Relaxed structures: Cmc21 SrBi2Ta2O9(110) on F-43m VFeSb(110)

1 cell of SrBi2Ta2O9(110) on 3 of VFeSb(110), with [001] along [001]; the film is strained by +4.0% and −4.0% in the plane and +0.4% along its normal. The learned potential PET-MAD placed the film on the substrate, for up to three pairs of terminations. DFT then relaxed up to 6 Å on each side of the interface, with the rest of the substrate held and the rest of the film rigid, and the same atoms of each slab alone.

The interface (16 Bi, 33 Fe, 72 O, 33 Sb, 8 Sr, 16 Ta and 33 V atoms), relaxed in r2SCAN+rVV10:
211
Lattice="0 5.7383 0 -12.1727 0 0 0 0 57.6" pbc="T T F"
Sb -8.116 2.68 6.818
Sb -4.058 2.68 6.818
Sb -0.001 2.68 6.818
Fe -10.144 4.205 7.245
Fe -6.086 4.205 7.245
Fe -2.029 4.205 7.245
V -8.117 5.588 7.242
V -4.059 5.588 7.242
V -0.002 5.588 7.242
V -10.144 2.849 8.943
V -6.086 2.849 8.943
V -2.029 2.849 8.943
Fe -8.117 1.352 9.023
Fe -4.059 1.352 9.023
Fe -0.002 1.352 9.023
Sb -10.146 5.712 9.155
Sb -6.088 5.712 9.155
Sb -2.03 5.712 9.155
Sb -8.117 2.826 11.043
Sb -4.059 2.826 11.043
Sb -0.002 2.826 11.043
V -8.114 5.696 11.139
V -4.057 5.696 11.139
V 0.001 5.696 11.139
Fe -10.146 4.268 11.157
Fe -6.089 4.268 11.157
Fe -2.031 4.268 11.157
Sb -10.144 0 13.12
Sb -6.086 0 13.12
Sb -2.029 0 13.12
Fe -8.115 1.435 13.12
Fe -4.058 1.435 13.12
Fe 0 1.435 13.12
V -10.144 2.869 13.12
V -6.086 2.869 13.12
V -2.029 2.869 13.12
V -8.115 0 15.148
V -4.058 0 15.148
V 0 0 15.148
Sb -8.115 2.869 15.148
Sb -4.058 2.869 15.148
Sb 0 2.869 15.148
Fe -10.144 4.304 15.148
Fe -6.086 4.304 15.148
Fe -2.029 4.304 15.148
Sb -10.144 0 17.177
Sb -6.086 0 17.177
Sb -2.029 0 17.177
Fe -8.115 1.435 17.177
Fe -4.058 1.435 17.177
Fe 0 1.435 17.177
V -10.144 2.869 17.177
V -6.086 2.869 17.177
V -2.029 2.869 17.177
V -8.115 0 19.206
V -4.058 0 19.206
V 0 0 19.206
Sb -8.115 2.869 19.206
Sb -4.058 2.869 19.206
Sb 0 2.869 19.206
Fe -10.144 4.304 19.206
Fe -6.086 4.304 19.206
Fe -2.029 4.304 19.206
Sb -10.144 0 21.235
Sb -6.086 0 21.235
Sb -2.029 0 21.235
Fe -8.115 1.435 21.235
Fe -4.058 1.435 21.235
Fe 0 1.435 21.235
V -10.144 2.869 21.235
V -6.086 2.869 21.235
V -2.029 2.869 21.235
Fe -10.141 4.329 23.247
Fe -2.042 4.265 23.246
V -12.166 5.729 23.244
V -8.111 5.736 23.246
V -4.069 5.704 23.245
Sb -4.08 2.841 23.284
Sb -12.156 2.862 23.271
Sb -8.134 2.861 23.274
Fe -6.102 4.3 23.263
Sb -10.115 0.09 25.227
Sb -2.043 5.69 25.241
Fe -4.05 1.399 25.324
Fe -0.058 1.407 25.299
V -2.01 2.816 25.308
V -10.143 2.941 25.341
V -6.167 2.872 25.341
Sb -6.1 5.736 25.273
Fe -8.063 1.473 25.354
Fe -10.198 4.246 27.075
Sb -4.101 2.947 27.2
V -0.032 5.623 27.182
V -4.044 5.663 27.229
Fe -6.108 4.36 27.344
Sb -0.016 2.729 27.434
Fe -2.141 4.363 27.366
V -8.038 5.67 27.362
Sb -8.156 2.781 27.52
O -1.212 5.416 28.718
O -3.776 0.78 28.775
O -6.759 5.521 28.919
Bi -10.227 0.209 28.996
Ta -2.711 5.242 29.904
Sr -4.643 2.356 30.38
O -10.898 4.377 30.454
O -4.554 4.819 30.538
O -11.062 1.381 30.606
Ta -6.663 5.182 30.793
O -2.29 3.677 31.045
O -2.403 0.863 31.216
Bi -9.586 2.908 31.232
O -8.425 5.183 31.189
O -6.145 0.873 31.939
O -6.399 3.546 31.875
Bi -11.674 5.638 32.115
Ta -2.063 2.452 32.548
O -0.248 2.353 32.624
O -4.097 2.295 32.814
O -10.181 3.92 33.029
Sr -4.052 5.314 33.022
O -10.157 1.066 33.14
Ta -6.064 2.39 33.436
O -2.197 3.841 33.904
O -2.128 0.934 34.014
O -7.766 2.173 34.083
Bi -8.73 5.571 34.209
Bi -11.095 2.674 34.555
O -5.489 3.824 34.595
O -11.958 5.076 34.646
O -5.416 0.937 34.792
Ta -1.505 5.291 35.252
O -9.632 3.983 35.639
Sr -3.494 2.425 35.698
O -9.607 1.115 35.782
O -3.45 5.112 35.919
Ta -5.474 5.258 36.15
O -7.327 5.12 36.269
O -1.238 3.682 36.538
Bi -8.146 2.763 36.64
O -1.208 0.809 36.675
O -5.223 3.658 37.417
Bi -10.418 5.619 37.468
O -5.182 0.787 37.594
O -11.273 2.192 37.867
Ta -0.944 2.424 37.963
O -2.972 2.242 38.188
O -8.968 3.954 38.324
Sr -2.921 5.295 38.413
O -8.937 1.085 38.471
Ta -4.914 2.388 38.857
O -1.021 3.781 39.341
O -0.998 0.918 39.457
O -6.618 2.248 39.588
Bi -7.485 5.634 39.677
Bi -9.904 2.744 39.865
O -10.832 5.071 39.927
O -4.287 3.81 40.059
O -4.258 0.937 40.212
Ta -0.347 5.291 40.672
Sr -2.336 2.425 41.117
O -8.474 3.983 41.059
O -8.448 1.115 41.201
O -2.291 5.112 41.338
Ta -4.316 5.258 41.569
O -6.169 5.12 41.688
O -0.08 3.682 41.958
O -0.05 0.809 42.095
Bi -6.988 2.763 42.06
O -4.065 3.658 42.837
Bi -9.259 5.619 42.888
O -4.024 0.787 43.014
O -10.114 2.192 43.287
Ta -11.958 2.424 43.382
O -1.814 2.242 43.608
O -7.81 3.954 43.743
Sr -1.763 5.295 43.832
O -7.779 1.085 43.891
Ta -3.756 2.388 44.277
O -12.035 3.781 44.76
O -12.012 0.918 44.877
O -5.46 2.248 45.007
Bi -6.327 5.634 45.097
Bi -8.814 2.787 45.248
O -9.661 5.047 45.254
O -3.091 3.802 45.472
O -3.062 0.948 45.688
Ta -11.314 5.282 46.105
O -7.301 4.003 46.371
Sr -1.084 2.425 46.54
O -7.333 1.113 46.68
O -1.061 5.083 46.862
Ta -3.099 5.298 47.02
O -4.933 5.043 47.092
O -10.928 3.532 47.208
Bi -5.858 2.799 47.355
O -10.85 0.711 47.477
O -2.818 3.601 48.167
Bi -8.237 5.648 48.343
O -2.779 0.681 48.604
Ta -10.792 2.536 48.848
O -7.053 3.567 48.997
O -0.428 1.979 49.114
O -6.587 0.663 49.397
O -9.235 1.621 49.456
Sr -0.633 5.182 49.475
Ta -2.856 2.458 49.619
O -10.746 4.013 49.895
O -4.602 2.448 50.228
Bi -6.777 2.3 50.586
O -1.971 3.442 50.822

The strained slab of Cmc21 SrBi2Ta2O9(110) alone (16 Bi, 72 O, 8 Sr and 16 Ta atoms), relaxed in r2SCAN+rVV10:
112
Lattice="0 5.7383 0 -12.1727 0 0 0 0 35.84" pbc="T T F"
O -3.447 0.724 6.883
Bi -11.11 5.017 6.953
O -1.038 4.997 7.307
O -6.798 0.948 7.736
Ta -2.762 5.238 7.996
O -11.003 3.354 8.114
Sr -4.811 2.223 8.298
O -8.293 4.348 8.315
O -4.846 4.72 8.391
O -10.731 0.522 8.533
Ta -6.711 5.229 8.789
Bi -9.399 2.621 9.215
O -2.648 3.421 9.158
O -2.553 0.553 9.491
O -6.49 3.372 10.097
Bi -11.751 5.523 10.292
O -6.553 0.461 10.422
O -0.423 1.965 10.547
Ta -2.262 2.273 10.639
O -4.271 1.97 10.869
O -10.183 3.788 10.909
O -10.211 0.911 11.213
Sr -4.239 5.109 11.153
Ta -6.198 2.217 11.548
O -2.303 3.619 12.009
O -2.25 0.733 12.185
O -7.897 2.013 12.309
Bi -8.726 5.493 12.399
Bi -11.108 2.6 12.525
O -12.07 4.88 12.672
O -5.556 3.606 12.765
O -5.517 0.746 12.926
Ta -1.607 5.1 13.386
Sr -3.596 2.233 13.832
O -9.734 3.791 13.773
O -9.708 0.924 13.915
O -3.551 4.92 14.053
Ta -5.575 5.066 14.284
O -7.429 4.928 14.402
O -1.34 3.491 14.672
O -1.309 0.618 14.809
Bi -8.248 2.571 14.774
O -5.325 3.467 15.551
Bi -10.519 5.428 15.602
O -5.284 0.595 15.728
O -11.374 2.001 16.001
Ta -1.045 2.233 16.097
O -3.074 2.05 16.322
O -9.07 3.763 16.457
Sr -3.023 5.104 16.546
O -9.039 0.894 16.605
Ta -5.016 2.197 16.991
O -1.122 3.59 17.474
O -1.099 0.726 17.591
O -6.719 2.057 17.721
Bi -7.587 5.442 17.811
Bi -10.006 2.553 17.999
O -10.933 4.88 18.06
O -4.389 3.619 18.192
O -4.359 0.746 18.346
Ta -0.448 5.1 18.806
O -8.575 3.791 19.192
O -8.55 0.924 19.335
Sr -2.437 2.233 19.251
O -2.393 4.92 19.472
Ta -4.417 5.066 19.703
O -6.27 4.928 19.822
O -0.181 3.491 20.092
O -0.151 0.618 20.228
Bi -7.089 2.571 20.194
O -4.166 3.467 20.971
Bi -9.361 5.428 21.022
O -4.125 0.595 21.148
O -10.216 2.001 21.42
Ta -12.059 2.233 21.516
O -1.915 2.05 21.742
O -7.911 3.763 21.877
O -7.88 0.894 22.025
Sr -1.864 5.104 21.966
Ta -3.857 2.197 22.41
O -12.136 3.59 22.894
O -12.114 0.726 23.011
O -5.561 2.057 23.141
Bi -6.428 5.442 23.231
Bi -8.915 2.596 23.382
O -9.762 4.856 23.388
O -3.192 3.611 23.606
O -3.163 0.756 23.822
Ta -11.415 5.09 24.238
O -7.402 3.811 24.505
Sr -1.185 2.234 24.673
O -7.434 0.922 24.814
O -1.162 4.891 24.996
O -5.035 4.851 25.226
Ta -3.2 5.107 25.154
O -11.03 3.34 25.342
Bi -5.959 2.607 25.489
O -10.951 0.519 25.611
O -2.919 3.41 26.301
Bi -8.338 5.456 26.477
O -2.881 0.489 26.738
Ta -10.893 2.345 26.982
O -7.154 3.376 27.131
O -0.53 1.788 27.248
O -6.689 0.472 27.531
O -9.337 1.429 27.59
Sr -0.734 4.99 27.609
Ta -2.957 2.267 27.752
O -10.847 3.822 28.029
O -4.704 2.256 28.361
Bi -6.879 2.108 28.72
O -2.073 3.251 28.956

The interface (16 Bi, 33 Fe, 72 O, 33 Sb, 8 Sr, 16 Ta and 33 V atoms), relaxed in r2SCAN+rVV10:
211
Lattice="0 5.7383 0 -12.1727 0 0 0 0 57.6" pbc="T T F"
Sb -8.116 2.68 6.921
Sb -4.058 2.68 6.921
Sb -0.001 2.68 6.921
Fe -10.144 4.205 7.348
Fe -6.086 4.205 7.348
Fe -2.029 4.205 7.348
V -8.117 5.588 7.345
V -4.059 5.588 7.345
V -0.002 5.588 7.345
V -10.144 2.849 9.046
V -6.086 2.849 9.046
V -2.029 2.849 9.046
Fe -8.117 1.352 9.126
Fe -4.059 1.352 9.126
Fe -0.002 1.352 9.126
Sb -10.146 5.712 9.258
Sb -6.088 5.712 9.258
Sb -2.03 5.712 9.258
Sb -8.117 2.826 11.146
Sb -4.059 2.826 11.146
Sb -0.002 2.826 11.146
V -8.114 5.696 11.242
V -4.057 5.696 11.242
V 0.001 5.696 11.242
Fe -10.146 4.268 11.26
Fe -6.089 4.268 11.26
Fe -2.031 4.268 11.26
Sb -10.144 0 13.223
Sb -6.086 0 13.223
Sb -2.029 0 13.223
Fe -8.115 1.435 13.223
Fe -4.058 1.435 13.223
Fe 0 1.435 13.223
V -10.144 2.869 13.223
V -6.086 2.869 13.223
V -2.029 2.869 13.223
V -8.115 0 15.251
V -4.058 0 15.251
V 0 0 15.251
Sb -8.115 2.869 15.251
Sb -4.058 2.869 15.251
Sb 0 2.869 15.251
Fe -10.144 4.304 15.251
Fe -6.086 4.304 15.251
Fe -2.029 4.304 15.251
Sb -10.144 0 17.28
Sb -6.086 0 17.28
Sb -2.029 0 17.28
Fe -8.115 1.435 17.28
Fe -4.058 1.435 17.28
Fe 0 1.435 17.28
V -10.144 2.869 17.28
V -6.086 2.869 17.28
V -2.029 2.869 17.28
V -8.115 0 19.309
V -4.058 0 19.309
V 0 0 19.309
Sb -8.115 2.869 19.309
Sb -4.058 2.869 19.309
Sb 0 2.869 19.309
Fe -10.144 4.304 19.309
Fe -6.086 4.304 19.309
Fe -2.029 4.304 19.309
Sb -10.144 0 21.338
Sb -6.086 0 21.338
Sb -2.029 0 21.338
Fe -8.115 1.435 21.338
Fe -4.058 1.435 21.338
Fe 0 1.435 21.338
V -10.144 2.869 21.338
V -6.086 2.869 21.338
V -2.029 2.869 21.338
Sb -4.026 2.908 23.338
Sb -0.028 2.873 23.345
Fe -10.15 4.253 23.33
V -4.045 0.033 23.387
V -0.058 0.006 23.367
Sb -8.098 2.857 23.371
Fe -6.068 4.311 23.406
Fe -2.02 4.358 23.404
V -8.072 5.716 23.367
Sb -10.178 0.017 25.251
Fe -8.091 1.324 25.334
V -10.202 2.872 25.331
Fe -0.036 1.426 25.373
Fe -4.071 1.552 25.366
V -6.018 2.877 25.393
V -1.977 2.907 25.428
Sb -2.114 0.028 25.497
Sb -5.986 5.728 25.476
Fe -10.107 4.319 27.248
Sb -8.208 2.762 27.293
V -12.116 5.627 27.35
V -8.201 5.705 27.28
Sb -3.91 2.898 27.413
Sb -12.124 2.735 27.509
Fe -1.876 4.374 27.517
Fe -6.01 4.408 27.606
V -4.251 5.626 28.033
O -9.856 0.06 28.51
O -7.228 5.029 29.011
O -0.877 5.46 29.069
Bi -6.026 1.969 29.198
Ta -8.93 4.531 29.77
O -4.224 0.045 29.864
Sr -10.714 1.629 30.249
O -10.821 4.113 30.322
O -4.551 2.975 30.458
Ta -0.566 4.529 30.687
O -8.863 0.17 31.126
O -8.571 3.011 31.053
O -2.264 4.194 31.341
Bi -3.022 1.947 31.462
Bi -5.295 4.765 31.46
O -12.164 0.16 31.832
O -6.377 1.332 31.873
O -0.109 2.89 31.925
Ta -8.08 1.609 32.421
O -4.039 0.222 32.765
Sr -10.122 4.461 32.898
O -10.132 1.562 33.024
O -4.022 3.16 33.022
Ta -12.15 1.62 33.369
O -1.813 1.394 33.582
O -7.959 0.079 33.774
O -7.879 2.96 33.804
Bi -2.596 4.801 33.872
O -11.852 0.005 34.598
Bi -4.874 1.967 34.649
O -11.811 2.872 34.775
O -5.729 4.277 35.048
Ta -7.572 4.51 35.143
O -9.601 4.327 35.369
O -3.424 0.301 35.504
Sr -9.55 1.642 35.593
O -3.393 3.171 35.652
Ta -11.543 4.474 36.038
O -7.649 0.129 36.521
O -7.627 3.003 36.638
O -1.074 4.334 36.768
Bi -1.941 1.981 36.858
Bi -4.36 4.83 37.045
O -5.288 1.419 37.107
O -10.916 0.157 37.239
O -10.886 3.023 37.393
Ta -6.976 1.638 37.853
O -2.93 0.33 38.239
Sr -8.965 4.51 38.298
O -2.904 3.2 38.382
O -8.92 1.459 38.519
Ta -10.944 1.605 38.75
O -0.625 1.467 38.869
O -6.709 0.029 39.139
Bi -1.444 4.848 39.24
O -6.678 2.894 39.275
O -10.694 0.005 40.018
Bi -3.716 1.967 40.069
O -10.653 2.872 40.195
O -4.571 4.277 40.467
Ta -6.414 4.51 40.563
O -8.443 4.327 40.789
O -2.266 0.301 40.924
Sr -8.392 1.642 41.013
O -2.235 3.171 41.072
Ta -10.385 4.474 41.457
O -6.491 0.129 41.941
O -6.469 3.003 42.058
O -12.088 4.334 42.188
Bi -0.783 1.981 42.278
O -4.129 1.419 42.527
Bi -3.202 4.83 42.465
O -9.758 0.157 42.659
O -9.728 3.023 42.812
Ta -5.817 1.638 43.272
O -1.772 0.33 43.659
Sr -7.806 4.51 43.718
O -1.746 3.2 43.802
O -7.762 1.459 43.939
Ta -9.786 1.605 44.17
O -11.639 1.467 44.288
O -5.55 0.029 44.558
O -5.52 2.894 44.695
Bi -0.285 4.848 44.66
O -9.512 0.034 45.502
Bi -2.532 2.003 45.517
O -9.509 2.905 45.577
O -3.394 4.195 45.9
Ta -5.229 4.52 45.994
O -7.254 4.309 46.076
Sr -7.183 1.557 46.316
O -1.083 0.273 46.412
O -1.029 3.135 46.522
Ta -9.053 4.504 46.879
O -5.302 0.027 47.42
O -5.412 2.948 47.395
Bi -11.878 1.947 47.847
O -10.676 4.36 47.882
O -8.348 2.897 48.04
Bi -2.011 4.818 48.002
O -8.307 0.023 48.089
O -3.02 1.3 48.171
Ta -4.709 1.839 48.721
O -0.536 0.302 49.133
O -0.565 3.32 49.217
Sr -6.479 4.494 49.393
Ta -8.351 1.785 49.542
O -6.418 1.187 49.627
O -10.076 1.134 49.85
O -4.428 3.187 49.88
Bi -11.228 4.773 49.892
O -8.149 3.155 50.694

The strained slab of Cmc21 SrBi2Ta2O9(110) alone (16 Bi, 72 O, 8 Sr and 16 Ta atoms), relaxed in r2SCAN+rVV10:
112
Lattice="0 5.7383 0 -12.1727 0 0 0 0 35.84" pbc="T T F"
O -9.177 0.31 6.899
O -0.74 0.342 7.692
Bi -6.115 1.902 7.667
O -7.296 3.973 7.68
O -10.928 4.053 7.926
Ta -8.993 4.657 8.028
Sr -10.856 1.629 8.204
O -4.619 0.445 8.36
O -4.636 3.17 8.427
Ta -0.463 4.713 8.827
O -2.151 4.149 9.322
O -8.975 0.025 9.541
O -9.044 2.909 9.482
Bi -3.161 1.947 9.56
O -6.669 1.517 9.687
Bi -5.441 4.802 9.736
O -11.949 0.083 10.172
O -12.043 2.912 10.172
Ta -8.283 1.658 10.696
O -4.128 0.248 11.05
O -4.088 3.147 11.143
Sr -10.167 4.434 11.253
O -10.09 1.439 11.487
Ta -12.118 1.64 11.582
O -1.784 1.332 11.687
O -7.81 0.08 12.013
O -7.849 2.938 12.062
Bi -2.622 4.88 12.075
O -11.836 0.014 12.861
Bi -4.857 1.975 12.912
O -11.795 2.881 13.038
O -5.713 4.286 13.311
Ta -7.556 4.518 13.407
O -9.585 4.335 13.632
O -3.408 0.31 13.768
Sr -9.534 1.651 13.856
O -3.377 3.179 13.915
Ta -11.527 4.482 14.301
O -7.633 0.137 14.784
O -7.611 3.011 14.901
O -1.058 4.342 15.031
Bi -1.925 1.989 15.121
Bi -4.344 4.838 15.309
O -5.271 1.427 15.37
O -10.9 0.166 15.503
O -10.87 3.031 15.656
Ta -6.959 1.647 16.116
O -2.913 0.338 16.503
O -2.888 3.209 16.645
Sr -8.948 4.518 16.561
O -8.904 1.467 16.782
Ta -10.928 1.613 17.013
O -0.608 1.475 17.132
O -6.692 0.038 17.402
O -6.662 2.903 17.538
Bi -1.427 4.856 17.504
O -10.677 0.014 18.281
Bi -3.699 1.975 18.332
O -10.636 2.881 18.458
O -4.554 4.286 18.731
Ta -6.398 4.518 18.826
O -8.426 4.335 19.052
O -2.25 0.31 19.187
Sr -8.375 1.651 19.276
O -2.218 3.179 19.335
Ta -10.368 4.482 19.72
O -6.475 0.137 20.204
O -6.452 3.011 20.321
Bi -0.766 1.989 20.541
O -12.072 4.342 20.451
Bi -3.186 4.838 20.728
O -4.113 1.427 20.79
O -9.741 0.166 20.922
O -9.712 3.031 21.076
Ta -5.801 1.647 21.535
O -1.755 0.338 21.922
Sr -7.79 4.518 21.981
O -1.73 3.209 22.065
O -7.745 1.467 22.202
Ta -9.77 1.613 22.433
O -11.623 1.475 22.552
O -5.534 0.038 22.821
Bi -0.269 4.856 22.923
O -5.504 2.903 22.958
O -9.496 0.043 23.765
Bi -2.516 2.011 23.78
O -9.493 2.913 23.84
O -3.378 4.204 24.163
O -7.238 4.317 24.339
Ta -5.213 4.528 24.258
Sr -7.166 1.566 24.579
O -1.067 0.282 24.675
O -1.012 3.144 24.785
Ta -9.037 4.512 25.142
O -5.286 0.035 25.683
O -5.395 2.956 25.658
Bi -11.862 1.956 26.111
O -10.659 4.368 26.145
O -8.332 2.905 26.304
Bi -1.995 4.826 26.265
O -8.29 0.031 26.352
O -3.004 1.309 26.435
Ta -4.693 1.847 26.984
O -0.519 0.311 27.396
O -0.549 3.329 27.48
Sr -6.462 4.502 27.656
Ta -8.334 1.793 27.806
O -6.402 1.195 27.89
O -10.059 1.142 28.114
O -4.411 3.196 28.143
Bi -11.212 4.781 28.155
O -8.133 3.163 28.957

The interface (16 Bi, 33 Fe, 72 O, 33 Sb, 8 Sr, 16 Ta and 33 V atoms), relaxed in r2SCAN+rVV10:
211
Lattice="0 5.7383 0 -12.1727 0 0 0 0 57.6" pbc="T T F"
Sb -8.116 2.68 6.983
Sb -4.058 2.68 6.983
Sb -0.001 2.68 6.983
Fe -10.144 4.205 7.409
Fe -6.086 4.205 7.409
Fe -2.029 4.205 7.409
V -8.117 5.588 7.407
V -4.059 5.588 7.407
V -0.002 5.588 7.407
V -10.144 2.849 9.108
V -6.086 2.849 9.108
V -2.029 2.849 9.108
Fe -8.117 1.352 9.188
Fe -4.059 1.352 9.188
Fe -0.002 1.352 9.188
Sb -10.146 5.712 9.32
Sb -6.088 5.712 9.32
Sb -2.03 5.712 9.32
Sb -8.117 2.826 11.208
Sb -4.059 2.826 11.208
Sb -0.002 2.826 11.208
Fe -10.146 4.268 11.321
Fe -6.089 4.268 11.321
Fe -2.031 4.268 11.321
V -8.114 5.696 11.304
V -4.057 5.696 11.304
V 0.001 5.696 11.304
Sb -10.144 0 13.284
Sb -6.086 0 13.284
Sb -2.029 0 13.284
Fe -8.115 1.435 13.284
Fe -4.058 1.435 13.284
Fe 0 1.435 13.284
V -10.144 2.869 13.284
V -6.086 2.869 13.284
V -2.029 2.869 13.284
V -8.115 0 15.313
V -4.058 0 15.313
V 0 0 15.313
Sb -8.115 2.869 15.313
Sb -4.058 2.869 15.313
Sb 0 2.869 15.313
Fe -10.144 4.304 15.313
Fe -6.086 4.304 15.313
Fe -2.029 4.304 15.313
Sb -10.144 0 17.342
Sb -6.086 0 17.342
Sb -2.029 0 17.342
Fe -8.115 1.435 17.342
Fe -4.058 1.435 17.342
Fe 0 1.435 17.342
V -10.144 2.869 17.342
V -6.086 2.869 17.342
V -2.029 2.869 17.342
V -8.115 0 19.371
V -4.058 0 19.371
V 0 0 19.371
Sb -8.115 2.869 19.371
Sb -4.058 2.869 19.371
Sb 0 2.869 19.371
Fe -10.144 4.304 19.371
Fe -6.086 4.304 19.371
Fe -2.029 4.304 19.371
Sb -10.144 0 21.399
Sb -6.086 0 21.399
Sb -2.029 0 21.399
Fe -8.115 1.435 21.399
Fe -4.058 1.435 21.399
Fe 0 1.435 21.399
V -10.144 2.869 21.399
V -6.086 2.869 21.399
V -2.029 2.869 21.399
V -12.159 0.048 23.412
V -8.133 0.014 23.435
Sb -12.135 2.929 23.377
Sb -8.129 2.872 23.422
Sb -4.073 2.855 23.437
Fe -6.1 4.296 23.448
Fe -2.033 4.291 23.447
Fe -10.113 4.359 23.441
V -4.048 5.712 23.456
Fe -0.025 1.506 25.349
Sb -6.148 0.01 25.448
Fe -4.038 1.344 25.426
V -1.969 2.869 25.405
Sb -10.181 0.093 25.464
Fe -8.105 1.488 25.491
V -6.165 2.898 25.487
V -10.111 2.97 25.487
Sb -1.921 5.718 25.49
V -4.073 5.625 27.241
Sb -4.032 2.856 27.349
Fe -10.118 4.25 27.346
Sb -12.106 2.756 27.441
Fe -6.127 4.328 27.532
V -8.143 5.523 27.5
Sb -8.146 2.707 27.687
Fe -1.926 4.415 27.661
V -12.106 5.538 27.819
O -4.163 0.427 28.94
O -8.413 5.666 29.303
Bi -1.699 1.431 29.355
O -6.148 4.287 29.728
Ta -4.113 4.319 29.74
O -2.196 4.411 29.657
O -12.004 5.682 29.73
Sr -6.097 1.369 30.018
O -0.042 2.689 30.281
Ta -8.042 4.332 30.668
O -4.117 2.756 31.034
O -9.743 3.9 31.187
Bi -10.704 1.545 31.307
O -4.234 5.587 31.34
Bi -0.719 4.344 31.448
O -7.321 2.769 31.673
O -1.765 1.157 31.789
O -7.462 5.64 31.935
Ta -3.485 1.35 32.399
O -11.466 5.681 32.796
O -11.672 2.796 32.862
Sr -5.434 4.165 32.89
O -5.46 1.525 33.089
Ta -7.435 1.441 33.302
O -9.268 1.723 33.34
O -3.212 2.939 33.679
Bi -10.143 3.955 33.797
O -3.251 0.099 33.883
O -7.187 3.008 34.541
Bi -0.209 1.046 34.592
O -7.146 0.141 34.718
O -1.064 4.474 34.99
Ta -2.907 4.242 35.086
O -4.936 4.424 35.312
O -10.932 2.712 35.447
Sr -4.885 1.371 35.536
O -10.901 5.581 35.595
Ta -6.878 4.278 35.98
O -2.984 2.885 36.464
O -2.962 0.01 36.581
O -8.582 4.418 36.711
Bi -9.449 1.032 36.801
O -0.623 1.595 37.05
Bi -11.868 3.922 36.988
O -6.251 2.856 37.182
O -6.221 5.729 37.335
Ta -2.311 1.375 37.795
O -10.438 2.683 38.182
Sr -4.3 4.241 38.241
O -10.412 5.551 38.325
O -4.255 1.554 38.462
Ta -6.279 1.408 38.693
O -8.132 1.546 38.812
O -2.044 2.983 39.081
O -2.013 0.119 39.218
Bi -8.952 3.903 39.183
Bi -11.223 1.046 40.011
O -6.029 3.008 39.96
O -5.987 0.141 40.137
O -12.078 4.474 40.41
Ta -1.749 4.242 40.506
O -3.778 4.424 40.731
O -9.774 2.712 40.867
Sr -3.727 1.371 40.955
O -9.742 5.581 41.014
Ta -5.719 4.278 41.4
O -1.826 2.885 41.883
O -1.803 0.01 42
O -7.423 4.418 42.13
Bi -8.29 1.032 42.22
Bi -10.71 3.922 42.408
O -11.637 1.595 42.469
O -5.093 2.856 42.602
O -5.063 5.729 42.755
Ta -1.152 1.375 43.215
O -9.279 2.683 43.602
Sr -3.141 4.241 43.66
O -9.254 5.551 43.744
O -3.097 1.554 43.881
Ta -5.121 1.408 44.112
O -6.974 1.546 44.231
O -0.885 2.983 44.501
O -0.855 0.119 44.638
Bi -7.793 3.903 44.603
O -4.827 2.927 45.428
Bi -10.003 1.035 45.508
O -4.868 0.059 45.56
O -10.856 4.44 45.76
Ta -0.518 4.328 45.912
O -2.605 4.381 46.032
Sr -2.504 1.326 46.258
O -8.599 2.7 46.381
O -8.482 5.537 46.422
Ta -4.397 4.36 46.811
O -0.639 2.743 47.176
O -0.654 5.567 47.408
Bi -7.177 1.219 47.793
O -6.001 3.975 47.785
O -3.51 2.825 47.935
Bi -9.469 4.157 47.909
O -10.488 1.055 47.997
O -3.788 5.634 48.165
Ta 0.001 1.617 48.549
O -8.112 2.69 49.11
O -7.984 5.394 49.094
Sr -1.753 4.357 49.325
Ta -3.689 1.704 49.413
O -1.726 1.075 49.487
O -5.562 1.547 49.605
O -11.842 2.995 49.679
Bi -6.568 3.921 49.802
O -3.392 3.008 50.625
